Relaxed structures: amorphous As42Ge18Te32.8Se7.2

A learned potential made each cell by melting and quenching, and set its density. DFT then relaxed only the atoms.

A cell of the glass (As34Ge14Se6Te26), relaxed in r2SCAN-D3:
80
Lattice="13.4947 0 0 0 13.4947 0 0 0 13.4947" pbc="T T T"
Te 11.182 6.057 0.044
As 12.554 0.2 0.317
Se 7.186 4.743 0.352
Te 4.21 7.364 0.991
Ge 8.219 2.836 1.372
As 0.922 4.898 1.393
As 10.256 13.19 1.35
As 13.491 9.397 1.614
As 8.13 8.195 1.835
Ge 6.408 6.38 1.904
Se 1.511 11.244 1.878
Te 6.787 0.668 2.034
Ge 12.274 3.709 2.046
Te 6.719 10.423 2.056
As 2.817 3.564 2.296
Te 10.478 10.884 2.602
Ge 4.706 9.028 2.931
Te 13.21 1.363 3.407
Se 0.702 7.904 3.391
Ge 10.617 1.041 3.454
Te 9.327 3.35 3.692
Ge 2.858 10.517 3.71
As 3.444 5.383 3.87
As 5.897 5.487 4.138
As 3.95 12.683 4.073
Te 8.442 7.862 4.395
Ge 7.552 0.289 4.573
As 5.822 7.817 4.921
As 2.735 2.242 5.113
As 11.184 11.517 5.075
Te 13.265 5.018 5.163
As 1.146 9.468 5.178
As 9.877 0.049 5.532
Te 5.951 11.756 5.489
Ge 0.377 2.55 5.691
Te 6.46 2.196 5.927
As 2.809 7.892 6.128
As 3.623 4.271 6.21
As 2.887 0.039 6.262
Te 11.514 7.867 6.379
As 9.865 9.949 6.516
Ge 1.69 5.713 6.82
As 5.136 0.27 7.241
Te 9.871 3.886 7.356
As 9.608 6.521 7.633
As 13.29 1.07 7.65
As 3.749 9.274 7.949
Te 5.775 7.595 8.01
Te 10.857 11.302 8.575
Se 0.438 5.24 8.756
Te 2.043 1.599 8.975
Se 0.356 9.639 9.016
Te 11.509 2.385 9.099
As 10.861 6.866 9.733
Ge 2.328 8.455 9.907
As 4.78 12.14 9.893
Te 8.015 0.211 9.971
Te 4.043 4.738 10.124
Ge 10.288 9.267 10.177
As 5.533 0.956 10.266
Ge 2.464 12.875 10.39
Te 7.739 9.611 10.498
Ge 1.739 6.042 10.666
Te 5.59 6.945 10.753
Ge 0.712 11.177 10.799
Te 8.909 3.622 10.904
Te 12.208 12.972 11.261
As 9.282 6.187 11.592
As 7.937 11.816 11.863
As 12.65 7.619 12.015
As 2.33 9.775 12.087
Se 11.315 9.629 12.318
As 5.487 11.598 12.26
Te 1.281 3.706 12.571
Te 2.665 0.311 12.839
As 5.261 0.495 12.76
As 9.518 2.02 12.929
As 11.93 2.523 13.276
Te 3.975 3.962 13.279
As 1.161 8.008 13.357

A cell of the glass (As34Ge15Se6Te27), relaxed in r2SCAN-D3:
82
Lattice="13.6117 0 0 0 13.6117 0 0 0 13.6117" pbc="T T T"
Ge 8.165 1.507 0
As 7.36 5.623 0.148
Ge 13.395 4.846 0.181
As 4.686 13.084 0.349
Te 1.762 10.059 0.538
Te 1.639 1.338 0.625
Te 7.848 11.483 0.632
As 9.699 4.968 0.653
As 1.763 5.969 1.195
Ge 11.935 12.596 1.198
Te 11.314 10.136 1.322
As 11.94 3.196 1.43
As 3.293 3.116 1.539
Te 10.045 0.701 1.646
As 0.624 8.113 1.787
As 5.563 11.274 1.833
Ge 4.918 1.321 1.989
Te 7.183 2.615 2.186
As 4.743 8.39 2.503
As 7.095 5.934 2.612
Te 10.491 6.917 2.637
As 0.231 2.119 2.655
As 7.24 8.41 2.739
Se 4.68 5.982 2.849
Te 13.114 13.35 3.484
As 12.574 5.65 3.606
Se 1.561 8.556 3.97
Se 4.322 0.347 4.082
As 5.69 11.986 4.262
Te 8.168 12.736 4.354
As 10.112 2.91 4.583
As 8.921 5.033 4.954
Se 10.993 10.543 4.968
Ge 13.364 7.48 5.11
Te 7.532 8.356 5.372
As 12.019 4.204 5.531
As 6.659 4.38 5.638
As 11.932 9.022 6.476
Ge 9.134 11.322 6.497
As 6.961 2.171 6.693
As 4.286 6.632 6.703
Te 12.946 0.188 6.78
Ge 9.416 2.069 6.783
As 10.491 5.692 6.795
As 6.706 6.455 7.064
As 4.134 9.065 7.085
Se 0.35 10.353 7.212
Te 0.683 6.352 7.296
Ge 10.372 13.458 7.309
Te 2.808 3.356 7.759
Ge 1.874 8.599 7.942
As 3.786 13.054 7.857
Te 6.329 12.25 8.125
Te 10.274 3.793 8.571
Ge 4.289 1.614 8.913
Ge 3.907 5.439 8.883
As 10.705 10.328 8.972
As 6.661 2.231 9.138
As 4.873 8.83 9.453
Te 13.214 13.246 9.636
Ge 13.164 10.488 9.703
As 10.606 0.357 9.756
Te 9.751 8.082 9.816
Te 6.237 4.722 9.888
As 3.25 12.13 10.139
As 2.499 8.751 10.323
As 5.534 11.085 10.34
Te 11.945 6.341 10.412
As 2.279 6.315 10.597
Te 9.582 11.834 10.772
Te 3.508 0.91 11.312
Te 13.571 3.781 11.421
Te 9.301 3.23 11.964
As 6.759 13.256 12.631
Ge 11.778 2.073 12.687
Ge 12.977 10.214 12.757
Se 13.181 12.766 12.764
Te 4.438 3.83 12.88
Ge 3.276 6.192 12.865
Te 7.505 8.085 12.921
Te 11.43 6.743 13.145
Te 4.703 8.569 13.403

A cell of the glass (As34Ge15Se6Te27), relaxed in r2SCAN-D3:
82
Lattice="13.6117 0 0 0 13.6117 0 0 0 13.6117" pbc="T T T"
Ge 7.744 9.381 0.085
As 7.5 2.77 0.217
Te 11.571 7.231 0.447
Ge 9.207 4.409 0.808
Ge 2.788 10.955 0.805
Se 2.516 13.329 0.919
Ge 4.197 6.978 1.255
As 3.982 3.125 1.358
Se 11.185 3.139 1.368
Te 1.57 6.396 1.455
As 11.604 9.735 1.524
As 8.096 1.037 1.852
As 5.249 5.041 2.392
Te 7.103 9.934 2.544
As 12.774 12.447 2.517
As 8.477 5.722 2.803
As 13.382 1.209 2.877
Ge 10.795 6.687 2.942
Ge 4.814 8.763 2.861
As 10.12 1.887 3.084
Se 2.923 10.196 3.101
As 1.512 13.091 3.113
Te 2.421 2.805 3.415
As 10.555 9.036 3.712
Te 6.684 1.952 3.87
Ge 8.704 3.638 4.143
Te 12.692 5.486 4.29
Te 3.535 5.362 4.355
As 12.928 9.27 4.576
Ge 12.468 11.654 4.78
As 7.686 7.616 5.175
Se 10.109 12.017 5.183
Te 5.117 7.86 5.325
Te 13.037 1.719 5.444
Te 4.273 13.593 6.042
Te 6.712 12.346 6.079
As 11.088 6.384 6.208
Te 0.408 12.872 6.484
Ge 11.787 8.692 6.628
Te 9.05 3.802 6.714
Te 2.304 10.017 6.825
Te 5.04 3.146 6.978
Ge 7.727 6.123 7.082
As 9.544 9.608 7.098
Te 1.108 5.47 7.234
As 10.475 13.077 7.36
As 8.089 0.216 7.845
As 5.446 5.603 7.964
As 6.43 10.555 8.158
As 12.348 5.892 8.281
Ge 2.063 8.083 8.615
As 4.26 11.761 8.602
Te 9.246 7.492 8.829
As 10.261 11.12 8.901
Te 1.759 2.056 9.081
Te 12.944 8.453 9.054
Ge 4.402 1.986 9.221
As 7.966 11.995 9.54
Te 11.498 1.44 9.638
Ge 2.072 4.799 9.687
Ge 6.272 5.21 10.205
Te 8.75 3.977 10.429
Te 2.741 10.554 10.438
Te 5.329 13.505 10.379
As 13.16 13.443 10.945
As 6.49 7.456 10.953
Te 13.369 4.741 11.104
Te 4.917 3.369 11.401
As 1.604 1.175 11.537
As 8.571 1.756 11.837
As 11.002 2.234 12.161
Se 6.401 10.801 12.265
As 9.655 5.853 12.488
As 3.929 7.611 12.456
Ge 4.188 10.022 12.578
As 1.364 7.721 12.69
As 0.666 3.086 12.889
Se 11.982 0.136 13.015
As 7.383 6.949 13.123
Te 0.589 10.145 13.23
As 2.668 4.502 13.345
Te 9.873 10.905 13.552

A cell of the glass (As34Ge14Se6Te26), relaxed in r2SCAN-D3:
80
Lattice="13.4947 0 0 0 13.4947 0 0 0 13.4947" pbc="T T T"
As 12.594 11.728 0.007
Te 3.277 3.647 0.146
As 3.783 9.806 0.437
Se 7.199 2.645 0.593
As 4.126 12.226 0.601
As 11.714 9.546 0.869
Te 7.841 10.322 0.998
Ge 11.27 0.041 1.069
Te 12.539 2.349 1.052
Ge 10.658 4.155 1.382
Te 12.555 5.994 1.365
Se 6.412 6.44 1.391
Te 7.657 13.135 2.407
As 5.691 2.776 2.464
Te 1.02 9.954 2.959
Ge 6.797 4.843 3.128
As 2.319 7.608 3.305
Te 2.684 4.181 3.377
Ge 9.271 4.849 3.374
Ge 0.588 5.836 3.407
As 10.722 10.928 3.395
As 10.869 13.395 3.52
Te 4.889 9.944 3.8
As 9.956 7.176 3.923
As 2.887 11.697 3.932
As 13.365 13.489 3.937
As 7.143 1.623 4.119
As 7.73 8.243 4.066
Ge 6.728 11.739 4.604
As 5.265 0.227 4.843
As 12.517 9.981 4.868
Ge 8.804 10.307 4.877
Te 13.373 2.045 5.552
Ge 2.538 1.849 5.69
Te 10.084 4.019 5.705
Te 6.081 5.197 5.698
Ge 3.35 5.298 5.705
As 2.195 7.505 5.815
Te 13.355 6.214 5.879
As 13.19 12.089 5.949
As 2.081 11.303 6.278
As 9.77 6.582 6.375
As 7.366 7.443 6.436
Te 9.231 0.058 6.541
Te 9.647 9.824 7.292
Ge 5.129 13.355 7.252
Te 6.077 10.962 7.433
As 7.974 2.178 7.459
Se 2.668 13.361 7.515
Te 2.844 3.689 7.669
Ge 8.389 11.948 8.562
Se 6.21 1.155 8.902
As 11.712 3.042 8.861
Te 12.617 6.979 9.112
Te 3.804 7.841 9.27
Te 0.018 10.818 9.395
As 11.685 12.699 9.425
Te 9.212 2.848 9.697
As 3.886 10.348 9.985
Te 13.203 1.22 10.133
Te 7.882 6.986 10.137
Te 12.786 4.65 10.615
Ge 12.021 9.022 10.643
As 3.825 13.452 10.847
As 6.327 5.148 10.931
Te 3.358 2.499 11.03
As 9.768 9.93 11.083
As 6.1 10.559 11.061
As 4.647 6.917 11.562
Ge 10.943 12.019 11.679
As 2.36 10.118 11.893
As 5.765 12.718 12.259
As 2.198 12.549 12.481
Te 2.362 5.957 12.552
Se 12.985 8.341 12.671
Te 9.406 0.303 12.753
Se 9.669 5.027 12.841
As 5.961 9.014 12.991
Ge 7.285 4.905 13.233
As 9.591 8.817 13.266

A cell of the glass (As34Ge15Se5Te27), relaxed in r2SCAN-D3:
81
Lattice="13.5525 0 0 0 13.5525 0 0 0 13.5525" pbc="T T T"
Se 4.789 3.493 0.058
Te 12.843 0.107 0.546
As 2.782 13.047 0.53
As 8.449 1.213 0.556
Te 9.357 11.054 0.745
Ge 12.868 11.006 1.387
Te 2.099 10.493 1.605
As 6.364 0.485 1.722
As 0.772 3.56 1.707
As 4.934 7.048 1.758
Ge 10.465 3.774 2.058
Ge 4.698 4.586 2.109
As 8.211 4.953 2.143
Ge 12.933 6.554 2.072
As 7.199 7.992 2.253
Te 10.996 8.243 2.404
Ge 7.569 11.972 2.417
As 0.457 1.28 2.661
As 2.826 0.618 2.787
Te 9.718 1.41 2.86
Te 1.815 7.054 2.891
Te 5.751 10.16 2.851
As 12.54 4.447 3.245
As 6.588 3.479 3.308
As 2.427 4.471 3.366
Ge 2.158 11.977 3.802
As 9.056 11.631 4.43
As 7.418 7.676 4.701
Te 13.244 11.895 4.727
Te 9.225 5.915 4.994
Ge 6.09 4.365 5.55
Te 3.849 10.991 5.573
Te 5.071 6.787 5.675
As 7.474 10.123 5.656
As 13.389 2.375 6.205
Te 4.174 2.618 6.178
Se 11.026 2.582 6.24
Te 7.921 13.24 6.153
Ge 0.117 13.536 6.722
Te 1.565 6.141 6.784
Se 7.8 3.844 7.168
Ge 9.96 0.795 7.481
Te 9.417 9.979 7.533
As 2.088 10.938 7.532
Ge 2.815 4.094 7.819
As 9.802 7.419 7.886
As 2.192 13.347 8.02
Te 11.762 12.608 8.28
As 6.707 2.016 8.397
As 7.46 6.795 8.63
Te 0.697 2.791 8.681
Te 13.354 8.796 9.091
As 6.682 9.061 9.077
As 0.658 6.355 9.318
Te 4.247 8.135 9.433
Te 11.858 5.146 9.507
Ge 3.552 10.625 9.492
Te 5.392 12.52 9.492
Te 8.99 1.641 9.722
Te 4.109 4.638 10.06
As 10.539 7.286 10.298
Ge 1.377 13.153 10.39
As 6.026 2.97 10.598
As 8.496 5.887 10.733
Te 12.461 0.154 10.98
Ge 4.927 0.744 11.461
Ge 0.563 9.434 11.528
Ge 7.161 9.371 11.506
As 2.307 11.162 11.514
Te 2.431 1.571 11.763
Te 8.402 11.67 11.799
As 7.818 7.269 12.632
As 12.145 10.284 12.598
Se 1.493 7.561 12.668
As 5.265 7.02 12.827
Se 5.179 9.47 12.839
Te 10.529 3.862 13.029
As 12.964 6.389 13.129
As 11.132 8.12 13.225
As 7.871 3.568 13.502
As 5.216 12.769 13.454

A cell of the glass (As34Ge14Se6Te26), relaxed in r2SCAN-D3:
80
Lattice="13.4947 0 0 0 13.4947 0 0 0 13.4947" pbc="T T T"
As 11.362 9.989 -0.001
As 4.611 5.61 0.117
Se 3.337 11.106 0.148
Se 1.659 7.941 0.278
As 6.69 2.503 0.717
As 0.568 5.802 0.863
Ge 8.255 8.406 0.925
Ge 4.845 9.443 0.881
As 9.779 4.436 1.286
Ge 1.261 10.407 1.338
As 4.494 3.475 1.457
Ge 3.676 7.364 1.782
Te 12.796 1.989 2.187
Te 11.198 6.522 2.157
Se 8.423 10.37 2.272
Te 7.096 6.565 2.382
Te 6.878 0.649 2.535
Te 9.629 0.539 2.627
As 1.998 5.274 2.825
As 6.117 10.506 2.812
As 10.562 2.956 3.173
Te 2.161 9.867 3.798
Ge 0.782 3.36 3.868
Ge 13.2 8.819 4.06
Te 5.856 8.314 4.285
Te 6.768 4.07 4.381
Ge 0.803 6.621 4.586
Se 2.447 1.84 4.734
As 12.742 4.738 5.219
Te 9.635 8.305 5.545
Te 5.533 1.992 5.817
As 8.33 12.643 5.858
Te 4.899 11.216 5.97
Te 11.774 1.07 6.144
Ge 7.26 5.458 6.58
As 2.316 6.442 6.585
As 10.651 12.233 6.623
As 0.425 13.158 6.746
Te 12.903 9.179 6.751
Ge 7.352 8.044 6.932
Te 9.834 4.58 6.978
Te 7.908 1.381 7.1
As 1.76 1.711 7.11
As 7.149 10.997 7.372
As 10.918 7.207 7.5
Te 0.333 5.007 7.584
As 1.827 8.658 7.56
As 3.156 11.678 7.853
As 3.818 0.575 8.043
Te 5.691 4.283 8.296
Te 4.856 8.606 8.983
As 10.608 13.056 8.986
Ge 13.119 13.084 9.117
Te 10.826 3.404 9.319
Te 8.622 7.495 9.437
Te 6.573 12.285 9.583
Te 10.056 10.631 9.841
As 4.323 11.001 9.971
Ge 6.721 5.8 10.147
Ge 1.603 8.266 10.144
Te 0.644 1.787 10.211
Te 2.656 5.574 10.183
As 3.017 0.584 10.397
Se 12.688 7.561 10.459
Te 0.712 11.292 10.722
As 7.965 2.192 10.871
As 10.103 5.072 11.221
As 4.833 7.114 11.18
Ge 12.17 9.729 11.199
As 4.34 2.495 11.269
As 7.804 4.44 11.872
As 6.152 1.117 12.226
Se 11.035 13.411 12.225
Te 6.666 9.136 12.449
Ge 9.424 11.499 12.498
As 9.442 1.607 12.85
As 2.426 4.879 12.797
As 11.107 3.485 12.877
As 2.913 2.495 13.296
As 10.371 7.731 13.405
